Relaxed surfaces of ZnMgSi2P4 (I-4)

Miller indices refer to the conventional cell with roughly a = 5.6 Å, c = 10.3 Å. A slab's termination, or an adsorbate's site, needn't be the most stable one. Unless it was free, the lattice is the bulk crystal's, which may come from another functional.

A (110) slab (3 Mg, 12 P, 6 Si and 3 Zn atoms), relaxed in r2SCAN with the first 8 atoms held:
24
Lattice="6.517 0 0 -1.8314 6.2544 0 0 0 24.3218" pbc="T T F"
P 3.264 2.249 11.067
Si 3.259 0 11.151
Mg -0.916 3.127 11.151
P -0.73 5.617 11.234
P 2.553 5.515 12.954
Si 0 0 13.104
Zn 2.343 3.127 13.104
P 0.11 2.255 13.254
P -1.021 5.519 6.926
P 3.373 2.646 7.268
Mg 3.066 0.141 7.467
Si 5.357 3.546 7.69
P 0.2 2.355 8.968
Zn -1.802 6.19 9.138
Si 2.335 3.125 9.186
P 2.464 5.377 9.362
P -0.876 5.367 14.935
P 3.458 2.419 15.132
Si -0.907 3.119 15.093
Mg 1.481 6.164 15.189
Zn 6.203 0.145 16.618
Si 2.136 3.466 16.574
P 0.127 2.513 16.996
P 2.416 5.387 17.462

A (100) slab (4 Mg, 16 P, 8 Si and 4 Zn atoms), relaxed in r2SCAN:
32
Lattice="5.526 0 0 0 10.4314 0 0 0 25.2775" pbc="T T F"
P 0.934 8.412 7.236
P 4.759 6.866 7.335
Si 2.763 7.71 8.546
Si 0.324 5.198 8.571
Mg 2.219 3.38 8.709
Zn 0.275 9.993 8.803
P 3.841 9.264 9.774
P 4.352 4.012 9.875
P 1.335 1.32 9.959
P 1.637 6.411 9.964
Si 5.476 2.614 11.227
Mg 5.5 7.842 11.152
Si 2.718 0.062 11.261
Zn 2.897 5.123 11.412
P 4.133 1.309 12.46
P 1.225 3.92 12.618
P 1.538 9.136 12.66
P 4.156 6.525 12.818
Zn 5.392 10.339 13.865
Si 0.045 5.278 14.016
Mg 2.789 2.627 14.125
Si 2.813 7.829 14.051
P 1.126 1.195 15.314
P 1.428 6.536 15.318
P 3.937 9.228 15.402
P 4.448 4.048 15.503
Zn 2.488 4.778 16.475
Mg 0.544 8.596 16.568
Si 0 2.494 16.732
Si 2.439 10.414 16.706
P 3.53 1.65 17.942
P 1.829 3.196 18.041

A (102) slab (6 Mg, 24 P, 12 Si and 6 Zn atoms), relaxed in r2SCAN with the first 16 atoms held:
48
Lattice="5.526 0 0 0 15.1974 0 0 0 24.0288" pbc="T T F"
P 4.192 13.171 10.953
Si 0 3.58 11.095
Mg 0 7.379 11.095
P 3.98 9.341 11.092
Zn 0 11.179 11.095
Si 0 14.978 11.095
P 4.309 1.673 11.157
P 4.097 5.332 11.179
P 1.429 3.563 12.85
Zn 2.763 1.571 12.992
Si 2.763 5.37 12.992
Si 2.763 9.169 12.992
Mg 2.763 12.969 12.992
P 1.217 14.93 12.988
P 1.546 7.263 13.053
P 1.334 10.922 13.076
P 4.255 2.026 6.88
P 3.698 13.421 7.106
P 4.175 5.657 7.203
P 4.026 9.263 7.329
Mg 5.194 11.514 7.579
Si 5.154 3.735 7.737
Zn 5.133 15.161 7.701
Si 5.185 7.495 7.887
Mg 2.859 1.768 9.024
P 1.494 7.553 9.046
Si 2.827 13.199 9.107
P 1.256 3.74 9.232
Zn 2.757 5.566 9.205
Si 2.764 9.447 9.185
P 1.534 11.31 9.224
P 1.368 14.954 9.291
P 4.19 9.162 14.796
P 4.185 1.344 14.916
P 4.014 5.327 14.857
Zn 0.028 7.213 14.922
Si 5.518 14.705 14.884
Mg 0.072 3.401 15.006
Si 0.08 10.95 15
P 4.309 12.83 14.959
Si 2.458 1.389 16.224
Si 2.357 5.197 16.335
Zn 2.409 12.737 16.335
Mg 2.351 8.897 16.513
P 1.273 14.816 16.738
P 1.067 10.958 16.957
P 1.614 3.233 17.066
P 1.117 6.75 17.068

A (211) slab (5 Mg, 20 P, 10 Si and 5 Zn atoms), relaxed in r2SCAN with the first 14 atoms held:
40
Lattice="6.517 0 0 -0.5114 10.1628 0 0 0 25.9109" pbc="T T F"
P 1.941 2.247 10.964
Si 2.747 7.909 11.368
P 0.59 8.53 11.537
Si 1.831 4.271 11.969
P 6.215 4.896 12.392
Mg 0.916 0.633 12.571
P 5.096 1.412 12.985
Zn 6.006 7.158 13.172
P 3.773 8.021 13.369
Si 5.09 3.52 13.773
P 2.933 4.141 13.941
Si 3.663 10.045 14.374
P 2.041 0.507 14.797
Mg 2.747 6.407 14.975
P 2.004 3.524 7.598
Si 3.765 2.229 7.847
Mg 2.654 9.835 7.936
P 0.727 0.032 8.048
P 6.128 6.78 8.22
Zn 1.498 5.583 8.706
Si 0.87 2.086 8.929
P 5.323 2.945 9.234
Si -0.411 8.586 9.488
Mg 5.218 5.311 10.03
P 3.931 9.229 9.982
P 2.828 5.793 10.646
Zn 4.175 1.379 10.742
P 0.414 7.21 15.204
Zn 1.877 2.781 15.607
P 6.155 3.629 15.81
Si 0.441 9.17 16.213
P 4.792 10.017 16.388
Si 6.141 5.735 16.634
Mg 4.659 2.2 17.182
P 4.081 6.343 17.229
Zn 3.39 8.524 17.451
Si 2.573 4.964 17.923
P 2.417 2.853 18.036
P 1.238 8.516 18.289
P 0.834 6.28 18.51
